Relaxed structures from a DFT study of these cases:
- an N vacancy with added S near the interface of Si3N4 on Si(001)
- an N vacancy near the interface of Si3N4 on Si(001)

They can include metastable forms and reference structures, such as a clean host or a free molecule. Learned potentials proposed many of the starting structures, and made any amorphous part.

A periodic cell (H18N71SSi163, net moment 1 μB), relaxed in r2SCAN:
253
Lattice="11.5491 0 0 0 11.5491 0 0.5542 0.4135 28.1478" pbc="T T T"
N 6.849 3.52 0.026
Si 6.56 8.942 0.048
N 11.392 5.011 0.068
N 6.56 10.631 0.127
H 0.09 5.981 0.228
N 4.029 3.923 0.462
N 4.158 0.225 0.573
Si 9.709 0.449 0.801
Si 9.923 4.543 0.971
Si 9.707 8.455 0.987
Si 2.468 3.455 1.137
Si 5.631 3.795 1.212
Si 2.551 11.52 1.238
Si 2.814 7.73 1.326
Si 5.648 11.414 1.411
Si 5.208 7.834 1.55
Si 9.968 2.366 2.215
Si 2.123 5.668 2.336
Si 9.768 6.379 2.372
Si 5.883 5.808 2.505
Si 9.624 10.205 2.487
Si 5.993 1.92 2.577
Si 2.167 9.643 2.578
Si 2.268 1.809 2.703
Si 5.717 9.682 2.931
Si 8.037 2.175 3.722
Si 0.187 6.067 3.695
Si 0.205 2.16 3.782
Si 7.872 6.057 3.769
Si 0.101 9.898 3.763
Si 3.965 5.783 3.885
Si 7.823 9.861 3.959
Si 4.147 1.945 4.053
Si 3.843 9.748 4.222
Si 0.192 4.123 5.102
Si 7.934 4.092 5.116
Si 0.174 7.942 5.133
Si 0.172 0.241 5.186
Si 7.898 0.288 5.224
Si 7.858 7.897 5.239
Si 4.053 3.943 5.301
Si 3.957 7.714 5.318
Si 4.01 0.14 5.492
Si 9.84 4.08 6.506
Si 9.82 7.883 6.545
Si 9.82 0.208 6.59
Si 2.069 4.053 6.561
Si 6.028 4.055 6.562
Si 2.027 7.869 6.609
Si 5.939 7.86 6.6
Si 2.018 0.227 6.683
Si 6.019 0.213 6.682
Si 9.826 2.178 7.91
Si 9.834 5.971 7.921
Si 9.824 9.802 7.934
Si 2.048 2.178 7.983
Si 5.988 2.173 7.982
Si 2.065 5.957 7.956
Si 5.983 5.958 7.963
Si 2.077 9.795 7.966
Si 5.986 9.785 7.969
Si 4.018 2.186 9.293
Si 7.928 2.183 9.311
Si 11.697 2.185 9.347
Si 4.019 5.991 9.284
Si 7.92 5.979 9.298
Si 11.723 5.966 9.334
Si 4.03 9.812 9.295
Si 7.911 9.787 9.32
Si 11.728 9.785 9.343
Si 4.03 0.218 10.593
Si 7.914 0.223 10.603
Si 11.731 0.214 10.626
Si 4.012 4.104 10.677
Si 7.908 4.101 10.706
Si 11.73 4.097 10.74
Si 4.032 7.89 10.688
Si 7.925 7.867 10.7
Si 11.744 7.861 10.734
Si 5.968 0.261 11.913
Si 2.118 0.248 11.959
Si 5.94 4.129 12.022
Si 5.978 7.879 12.03
Si 9.821 11.716 11.976
Si 2.124 4.126 12.096
Si 9.818 4.109 12.097
Si 9.825 7.847 12.108
Si 2.128 7.891 12.11
Si 6.032 9.889 13.237
Si 9.835 2.099 13.287
Si 5.903 2.171 13.296
Si 2.094 9.908 13.34
Si 2.173 2.15 13.355
Si 9.836 9.816 13.383
Si 5.938 5.997 13.488
Si 2.162 5.996 13.58
Si 9.818 5.975 13.577
Si 7.866 2.042 14.529
Si 4.104 10.067 14.516
Si 11.766 2.08 14.623
Si 7.885 9.779 14.684
Si 4.055 2.282 14.783
Si 11.746 9.853 14.768
Si 7.827 5.893 14.9
Si 11.774 6.001 14.964
Si 4.101 6.092 15.014
Si 7.847 11.754 15.945
Si 4.112 0.312 16.014
Si 4.099 8.331 15.995
Si 11.578 0.265 16.086
Si 7.885 3.778 16.053
Si 11.72 3.876 16.085
Si 7.757 7.902 16.144
Si 11.84 8.027 16.266
Si 4.116 4.075 16.415
H 9.593 9.791 17.201
Si 9.797 3.182 17.276
Si 9.727 8.295 17.311
Si 9.632 0.707 17.375
Si 6.017 11.733 17.379
Si 2.01 3.76 17.541
Si 5.893 8.575 17.477
Si 2.322 8.761 17.454
Si 6.187 3.279 17.625
Si 1.349 0.329 17.993
S 2.863 1.85 18.211
N 6.064 10.175 18.19
N 6.267 1.596 18.43
N 1.986 10.275 18.376
N 2.751 7.476 18.577
N 5.635 7.41 18.745
N 9.774 4.039 18.841
H 6.375 6.717 18.829
H 11.574 7.17 18.927
H 6.798 10.129 18.912
N 6.652 4.357 18.957
N 1.331 4.569 18.967
N 4.015 5.117 19.446
Si 4.167 6.859 19.422
Si 9.769 11.08 19.536
Si 1.338 7.317 19.581
Si 9.75 8.63 19.625
N 11.021 9.847 19.558
Si 8.224 4.065 19.68
Si 11.314 4.181 19.707
Si 1.136 10.116 19.923
N 8.584 9.926 20.079
Si 0.402 1.065 20.217
Si 6.403 1.685 20.202
Si 5.368 4.304 20.192
Si 2.476 4.903 20.285
N 11.891 2.746 20.52
N 7.817 2.608 20.61
N 1.583 8.695 20.617
N 10.334 0.619 20.686
N 5.112 2.707 20.715
H 9.745 1.405 20.946
N 1.749 6.323 20.86
H 3.959 10.269 20.895
N 9.275 7.687 21.012
N 1.443 11.445 21.032
N 8.402 5.02 21.107
H 6.061 8.617 21.088
N 10.976 4.988 21.235
N 4.152 7.173 21.203
N 5.98 0.531 21.481
H 6.515 5.802 21.607
Si 2.572 7.716 21.574
Si 8.29 9.127 21.62
N 5.785 5.103 21.669
Si 9.625 6.091 21.698
N 3.093 4.344 21.811
N 6.567 9.151 21.795
N 3.964 10.378 21.912
Si 11.232 3.402 21.978
Si 8.275 3.566 22.007
Si 4.885 1.767 22.149
Si 4.287 5.694 22.218
Si 5.68 10.546 22.301
Si 2.634 11.439 22.323
N 3.178 1.539 22.371
N 9.76 2.764 22.399
H 11.591 8.74 22.497
Si 2.51 3.068 22.824
H 11.023 11.481 22.816
N 11.31 7.95 23.066
N 0.816 2.976 23.154
N 2.42 8.065 23.162
N 8.946 9.489 23.233
N 9.318 6.363 23.434
N 7.968 3.775 23.723
N 5.441 2.01 23.809
Si 9.819 8.047 23.841
N 10.892 11.462 23.829
N 8.217 0.911 23.855
Si 9.089 2.387 23.915
N 4.219 5.919 23.919
N 2.125 10.811 23.903
Si 1.103 7.409 23.956
N 6.041 10.804 24.009
N 1.36 5.763 24.071
Si 9.222 11.042 24.177
H 4.449 7.9 24.262
Si 6.583 0.86 24.445
N 3.064 3.499 24.369
Si 2.675 9.213 24.382
H 0.59 5.238 24.473
Si 8.393 5.29 24.488
Si 2.821 5.176 24.737
N 4.31 8.787 24.736
Si 11.984 2.716 24.802
Si 0.787 11.505 24.808
N 7.049 6.276 24.887
Si 5.5 5.613 25.018
N 10.279 2.482 25.064
Si 4.458 2.77 25.059
Si 5.564 9.75 25.301
N 1.398 8.392 25.369
N 1.278 1.466 25.532
N 10.092 8.37 25.568
N 5.23 4.111 25.785
N 11.953 4.061 25.866
N 8.801 10.813 25.856
N 9.115 4.846 26.018
N 6.577 0.996 26.188
Si 10.319 3.693 26.243
N 11.872 10.687 26.18
N 3.917 1.708 26.307
N 6.983 8.819 26.29
Si 11.655 9.008 26.292
Si 6.771 7.053 26.445
Si 8.816 9.203 26.362
N 2.81 5.319 26.476
N 4.758 10.563 26.537
N 5.198 6.49 26.569
Si 2.297 1.699 26.933
Si 5.036 0.623 27
H 4.055 10.02 27.019
Si 8.004 11.924 27.029
Si 1.41 4.555 27.137
Si 4.436 5.04 27.064
H 10.307 3.241 27.633
Si 8.583 5.061 27.681
N 7.799 6.565 27.687
N 9.041 1.318 27.89
N 2.049 3.168 27.928
Si 11.997 11.055 27.851
H 2.991 8.335 28.043
N 2.036 11.871 27.999
H 7.735 2.964 28.116
H 8.386 7.296 28.076
N 8.84 8.988 28.074
N 11.604 9.221 28.059

A periodic cell (H18N71SSi163, net moment 1 μB), relaxed in r2SCAN:
253
Lattice="11.5491 0 0 0 11.5491 0 0.5542 0.4135 28.1478" pbc="T T T"
N 6.826 3.545 0.016
N 11.366 5.054 0.085
Si 6.548 8.97 0.051
N 6.54 10.657 0.129
H 0.048 6.028 0.249
N 4.009 3.96 0.452
N 4.14 0.26 0.575
Si 9.692 0.462 0.815
Si 9.899 4.565 0.982
Si 9.703 8.468 0.973
Si 2.453 3.487 1.14
Si 5.611 3.811 1.205
Si 2.534 11.542 1.239
Si 2.813 7.73 1.323
Si 5.627 11.431 1.413
Si 5.207 7.839 1.549
Si 9.96 2.372 2.222
Si 2.117 5.673 2.344
Si 9.757 6.389 2.385
Si 5.877 5.809 2.509
Si 9.622 10.197 2.493
Si 5.984 1.928 2.571
Si 2.164 9.641 2.57
Si 2.264 1.822 2.699
Si 5.71 9.684 2.928
Si 8.031 2.151 3.722
Si 0.181 6.047 3.701
Si 0.202 2.137 3.785
Si 7.867 6.033 3.778
Si 0.102 9.864 3.765
Si 3.963 5.761 3.889
Si 7.82 9.826 3.959
Si 4.145 1.921 4.053
Si 3.839 9.717 4.223
Si 0.203 4.093 5.103
Si 7.94 4.059 5.12
Si 0.178 7.905 5.149
Si 0.184 0.204 5.182
Si 7.904 0.251 5.221
Si 4.061 3.913 5.301
Si 3.96 7.681 5.326
Si 7.858 7.862 5.251
Si 4.018 0.105 5.487
Si 9.855 4.023 6.503
Si 9.833 0.146 6.581
Si 2.082 4.003 6.564
Si 6.036 4.003 6.564
Si 2.036 7.813 6.623
Si 5.943 7.804 6.615
Si 9.822 7.82 6.559
Si 2.03 0.172 6.683
Si 6.028 0.158 6.679
Si 9.859 2.111 7.895
Si 9.848 5.893 7.934
Si 9.839 9.74 7.938
Si 2.071 2.118 7.982
Si 6.008 2.114 7.977
Si 2.085 5.892 7.971
Si 5.996 5.89 7.977
Si 2.094 9.738 7.974
Si 5.999 9.729 7.976
Si 4.042 2.106 9.291
Si 7.964 2.099 9.284
Si 11.724 2.1 9.344
Si 0.194 5.875 9.347
Si 4.039 5.901 9.308
Si 7.934 5.866 9.315
Si 0.196 9.706 9.349
Si 4.048 9.735 9.306
Si 7.928 9.706 9.326
Si 7.951 0.155 10.588
Si 0.213 11.679 10.63
Si 4.059 11.69 10.599
Si 4.039 3.999 10.698
Si 7.934 3.966 10.724
Si 0.224 7.772 10.737
Si 4.065 7.806 10.699
Si 7.963 7.763 10.688
Si 11.759 3.993 10.751
Si 6.013 11.718 11.9
Si 6.03 7.741 12.02
Si 9.848 11.645 11.972
Si 2.15 11.694 11.967
Si 5.965 3.928 12.051
Si 2.15 3.986 12.117
Si 9.854 4 12.113
Si 2.158 7.78 12.116
Si 9.856 7.758 12.108
Si 6.172 9.776 13.169
Si 9.845 1.999 13.325
Si 2.16 9.799 13.341
Si 2.158 2.009 13.406
Si 5.851 1.981 13.402
Si 6.021 5.814 13.447
Si 9.887 9.743 13.36
Si 2.209 5.862 13.571
Si 9.874 5.88 13.575
Si 4.256 9.803 14.404
Si 7.867 1.95 14.559
Si 11.76 1.961 14.695
Si 7.969 9.718 14.696
Si 11.783 9.818 14.743
Si 3.953 1.908 14.943
Si 4.193 5.759 14.937
Si 7.889 5.798 14.898
Si 11.832 5.914 14.966
Si 4.43 7.963 15.754
Si 7.896 11.686 15.994
Si 7.873 3.699 16.07
Si 11.715 3.801 16.112
Si 7.922 7.819 16.131
Si 0.421 7.99 16.197
Si 4.098 11.334 16.152
Si 11.59 11.701 16.197
Si 4.073 3.812 16.46
Si 2.687 8.635 17.022
N 2.886 10.415 17.117
H 9.7 9.756 17.181
Si 9.782 3.163 17.313
Si 9.871 8.266 17.321
Si 9.663 0.699 17.448
Si 6.057 8.443 17.436
Si 6.065 11.609 17.422
Si 6.167 3.186 17.645
Si 1.951 3.635 17.619
Si 1.656 11.411 17.877
N 6.15 10.032 18.189
N 2.958 7.611 18.428
N 6.262 1.515 18.467
S 2.617 1.72 18.475
H 6.415 6.509 18.707
N 5.79 7.313 18.729
H 11.775 7.481 18.71
N 9.73 4.073 18.854
N 6.607 4.325 18.946
H 6.863 9.973 18.934
N 1.292 4.593 18.976
N 3.985 5.191 19.427
Si 4.263 6.914 19.374
Si 1.517 7.627 19.374
Si 9.714 8.677 19.649
Si 9.716 11.139 19.612
Si 8.18 4.089 19.693
Si 11.264 4.265 19.723
N 10.97 9.902 19.679
Si 1.043 10.41 19.922
N 8.52 9.96 20.072
Si 6.364 1.709 20.226
Si 5.308 4.337 20.179
Si 2.416 5.091 20.241
N 1.863 9.02 20.357
Si 11.749 1.185 20.464
N 11.779 2.854 20.586
N 7.771 2.65 20.653
N 5.063 2.746 20.711
N 1.748 6.598 20.687
N 10.135 0.674 20.852
H 3.889 10.398 20.927
H 9.492 1.446 21.024
N 9.188 7.741 21.019
N 8.35 5.075 21.106
N 10.948 5.126 21.236
N 4.178 7.286 21.159
H 5.963 8.631 21.179
N 1.277 11.586 21.214
N 5.942 0.59 21.515
Si 2.617 7.944 21.455
H 6.47 5.831 21.583
Si 8.218 9.178 21.623
N 5.722 5.152 21.653
Si 9.563 6.166 21.696
N 2.982 4.517 21.786
N 6.499 9.218 21.819
N 3.9 10.499 21.944
Si 8.205 3.645 22.037
Si 11.171 3.56 22.027
Si 4.845 1.835 22.166
Si 4.24 5.808 22.193
Si 5.627 10.617 22.33
N 3.134 1.661 22.378
N 9.712 2.905 22.446
Si 2.578 11.569 22.385
H 11.506 8.877 22.505
Si 2.462 3.201 22.801
H 11.003 11.517 22.844
N 11.257 8.033 23.01
N 2.36 8.216 23.055
N 0.773 3.09 23.169
N 8.9 9.555 23.227
N 9.284 6.424 23.438
N 5.403 2.069 23.822
N 7.892 3.846 23.756
Si 9.78 8.112 23.827
N 8.187 0.987 23.869
Si 9.041 2.473 23.944
N 4.186 6.022 23.905
Si 1.076 7.504 23.867
N 10.86 11.514 23.853
N 1.336 5.863 24.048
N 2.11 10.918 23.952
N 6.01 10.87 24.03
H 4.407 7.958 24.25
Si 9.184 11.106 24.177
N 3.042 3.598 24.346
Si 2.643 9.301 24.347
Si 6.553 0.925 24.462
H 0.565 5.363 24.483
Si 8.355 5.359 24.501
Si 2.79 5.272 24.732
N 4.271 8.856 24.707
Si 11.952 2.798 24.811
Si 0.748 11.578 24.837
N 7.015 6.348 24.893
Si 5.462 5.691 25.01
N 10.248 2.554 25.078
Si 4.416 2.843 25.055
N 1.367 8.466 25.299
Si 5.526 9.804 25.306
N 1.236 1.543 25.549
N 10.07 8.428 25.55
N 5.194 4.186 25.772
N 11.925 4.148 25.866
N 8.764 10.863 25.855
N 9.088 4.917 26.027
N 6.55 1.055 26.206
N 11.843 10.738 26.194
N 3.884 1.775 26.308
Si 10.296 3.768 26.251
N 6.956 8.868 26.296
Si 11.638 9.054 26.267
Si 8.794 9.252 26.355
N 2.779 5.386 26.476
Si 6.739 7.107 26.456
N 4.721 10.619 26.537
N 5.16 6.558 26.57
Si 2.266 1.755 26.945
Si 7.977 0.414 27.038
Si 5.003 0.681 27
H 4.017 10.08 27.024
Si 1.385 4.616 27.144
Si 4.407 5.1 27.062
H 10.283 3.288 27.633
Si 8.551 5.104 27.692
N 7.758 6.604 27.701
N 9.027 1.341 27.905
N 2.02 3.223 27.933
Si 11.982 11.079 27.864
H 2.988 8.321 28.039
N 11.601 9.233 28.043
N 2.015 11.914 28.002
H 7.725 2.993 28.108
H 8.358 7.331 28.081
N 8.831 9.019 28.065

A periodic cell (H18N71SSi163, charge -1), relaxed in r2SCAN:
253
Lattice="11.5491 0 0 0 11.5491 0 0.5542 0.4135 28.1478" pbc="T T T"
N 6.865 3.526 0.041
Si 6.548 8.945 0.042
N 11.406 5.043 0.126
N 6.546 10.631 0.143
H 0.084 6.02 0.273
N 4.036 3.933 0.47
N 4.149 0.234 0.583
Si 9.704 0.454 0.801
Si 9.917 4.569 0.987
Si 9.709 8.465 0.975
Si 2.478 3.461 1.145
Si 5.638 3.794 1.214
Si 2.542 11.529 1.24
Si 2.814 7.722 1.324
Si 5.634 11.411 1.418
Si 5.207 7.831 1.55
Si 9.966 2.371 2.212
Si 2.126 5.662 2.34
Si 9.766 6.395 2.387
Si 5.883 5.805 2.507
Si 9.626 10.204 2.487
Si 5.993 1.913 2.575
Si 2.163 9.637 2.569
Si 2.27 1.81 2.707
Si 5.711 9.674 2.934
Si 8.039 2.159 3.717
Si 0.189 6.056 3.697
Si 0.204 2.148 3.78
Si 7.871 6.048 3.772
Si 0.102 9.879 3.76
Si 3.967 5.77 3.886
Si 7.823 9.843 3.951
Si 4.15 1.93 4.053
Si 3.835 9.73 4.219
Si 0.197 4.106 5.1
Si 7.937 4.074 5.109
Si 0.18 7.924 5.136
Si 0.178 0.222 5.179
Si 7.902 0.268 5.215
Si 7.859 7.883 5.239
Si 4.056 3.925 5.297
Si 3.957 7.697 5.316
Si 4.012 0.119 5.486
Si 9.844 4.051 6.497
Si 9.823 7.856 6.541
Si 9.825 0.176 6.58
Si 2.075 4.027 6.557
Si 6.032 4.027 6.551
Si 2.033 7.842 6.612
Si 5.94 7.837 6.595
Si 2.023 0.2 6.678
Si 6.023 0.184 6.67
Si 9.836 2.144 7.895
Si 5.988 5.927 7.947
Si 9.84 5.938 7.911
Si 9.831 9.771 7.93
Si 2.057 2.148 7.977
Si 5.995 2.141 7.966
Si 2.076 5.926 7.955
Si 2.086 9.767 7.965
Si 5.991 9.758 7.962
Si 4.03 2.147 9.281
Si 7.936 2.139 9.288
Si 11.705 2.144 9.335
Si 4.035 5.95 9.279
Si 7.922 5.933 9.28
Si 11.73 5.923 9.323
Si 0.186 9.746 9.338
Si 7.914 9.747 9.312
Si 4.041 9.776 9.292
Si 4.046 0.182 10.587
Si 7.925 0.185 10.587
Si 11.74 0.173 10.618
Si 7.914 4.049 10.681
Si 4.032 4.058 10.668
Si 11.74 4.052 10.727
Si 4.053 7.848 10.68
Si 7.929 7.815 10.679
Si 11.753 7.814 10.722
Si 2.131 0.203 11.946
Si 5.987 0.218 11.907
Si 5.962 4.058 12.016
Si 5.998 7.819 12.03
Si 9.827 11.673 11.963
Si 2.141 4.072 12.074
Si 9.818 4.056 12.067
Si 2.145 7.831 12.088
Si 9.824 7.79 12.081
Si 6.082 9.839 13.218
Si 2.179 2.102 13.343
Si 5.926 2.111 13.316
Si 9.837 2.058 13.269
Si 2.112 9.848 13.308
Si 9.838 9.757 13.347
Si 5.959 5.916 13.478
Si 9.817 5.914 13.543
Si 2.178 5.932 13.558
Si 7.896 1.992 14.55
Si 4.145 9.95 14.459
Si 11.765 2.035 14.595
Si 7.922 9.749 14.695
Si 11.746 9.79 14.709
Si 4.057 2.196 14.784
Si 7.845 5.835 14.895
Si 11.771 5.928 14.909
Si 4.121 5.953 14.998
Si 4.174 8.191 15.914
Si 4.161 11.728 15.97
Si 7.972 11.72 15.996
Si 11.691 11.744 16.03
Si 7.892 3.732 16.07
Si 11.722 3.839 16.064
Si 7.797 7.851 16.13
Si 11.842 7.94 16.187
Si 4.088 3.95 16.464
H 9.646 9.767 17.105
Si 2.177 11.58 17.171
Si 9.822 3.166 17.285
Si 9.765 8.279 17.289
Si 2.37 8.538 17.307
Si 9.803 0.717 17.412
Si 5.925 8.507 17.448
Si 6.09 11.684 17.382
Si 6.188 3.226 17.647
Si 1.956 3.627 17.574
N 2.112 10.104 18.108
N 6.098 10.109 18.161
N 6.276 1.549 18.45
S 2.347 1.713 18.503
N 2.761 7.315 18.479
N 5.645 7.346 18.708
H 6.39 6.662 18.819
H 11.588 7.113 18.85
N 9.787 3.989 18.86
H 6.818 10.057 18.896
N 6.659 4.322 18.958
N 1.327 4.496 18.991
N 4.017 5.07 19.444
Si 4.172 6.801 19.388
N 11.097 9.885 19.432
Si 1.351 7.257 19.502
Si 9.796 8.688 19.594
Si 9.907 11.144 19.6
Si 8.233 4.039 19.689
Si 1.248 10.112 19.663
Si 11.321 4.099 19.766
N 8.669 9.992 20.066
Si 6.407 1.676 20.232
Si 5.373 4.294 20.204
Si 2.471 4.883 20.293
N 1.638 8.691 20.432
N 7.824 2.6 20.642
N 5.118 2.707 20.718
N 11.883 2.748 20.686
N 1.617 11.409 20.686
N 1.741 6.322 20.829
N 10.385 0.547 20.886
H 3.898 10.331 20.941
N 9.272 7.732 20.973
H 9.753 1.302 21.146
N 8.383 5.031 21.097
H 6.04 8.651 21.068
N 10.947 5.049 21.227
N 4.143 7.183 21.16
Si 0.472 1.057 21.268
N 5.973 0.551 21.511
Si 2.559 7.752 21.495
H 6.517 5.814 21.598
Si 8.286 9.18 21.587
N 5.778 5.126 21.669
Si 9.599 6.131 21.666
N 6.556 9.213 21.744
N 3.103 4.39 21.834
Si 8.263 3.591 22.027
N 3.907 10.461 21.955
Si 11.217 3.531 22.064
Si 4.859 1.786 22.16
Si 4.278 5.728 22.213
Si 5.623 10.573 22.305
Si 2.466 11.552 22.271
N 3.158 1.618 22.376
N 9.754 2.827 22.457
H 11.56 8.795 22.491
Si 2.488 3.135 22.855
H 10.97 11.56 22.921
N 11.286 7.986 23.038
N 2.388 8.121 23.085
N 8.907 9.513 23.226
N 0.806 3.229 23.262
N 9.29 6.401 23.413
N 7.932 3.814 23.745
N 5.424 2.029 23.826
Si 9.795 8.083 23.821
N 8.196 0.947 23.887
N 4.217 5.965 23.923
Si 1.094 7.459 23.917
N 2.079 10.847 23.887
N 10.821 11.446 23.925
Si 9.065 2.427 23.955
N 6.031 10.818 24.019
N 1.365 5.825 24.099
Si 9.17 11.053 24.202
H 4.42 7.913 24.261
Si 2.66 9.268 24.315
N 3.072 3.549 24.398
Si 6.559 0.877 24.456
H 0.587 5.288 24.457
Si 8.378 5.332 24.484
N 4.283 8.81 24.717
Si 11.968 2.786 24.845
Si 2.817 5.224 24.755
Si 0.765 11.548 24.796
N 7.037 6.316 24.899
Si 5.491 5.644 25.022
N 10.261 2.528 25.099
Si 4.453 2.8 25.07
N 1.391 8.435 25.324
Si 5.533 9.769 25.296
N 1.258 1.512 25.541
N 10.082 8.4 25.554
N 5.235 4.141 25.798
N 11.928 4.111 25.932
N 8.758 10.822 25.881
N 9.102 4.903 26.024
N 6.555 1.011 26.207
N 11.89 10.718 26.188
N 3.905 1.738 26.323
Si 10.294 3.741 26.269
N 6.967 8.833 26.31
Si 11.659 9.04 26.263
Si 8.807 9.213 26.367
N 2.808 5.351 26.502
Si 6.757 7.074 26.459
N 4.739 10.575 26.546
N 5.185 6.518 26.582
Si 2.283 1.729 26.937
Si 5.015 0.638 27.005
H 3.995 10.05 26.985
Si 7.978 11.931 27.043
Si 4.435 5.062 27.073
Si 1.409 4.595 27.172
H 10.226 3.269 27.652
Si 8.576 5.09 27.689
N 7.769 6.58 27.716
Si 11.996 11.067 27.849
N 9.019 1.318 27.913
N 2.046 3.194 27.949
H 2.987 8.315 28.042
N 11.602 9.229 28.047
N 2.025 11.899 28.01
H 7.76 2.972 28.128
H 8.366 7.311 28.094
N 8.834 8.991 28.08
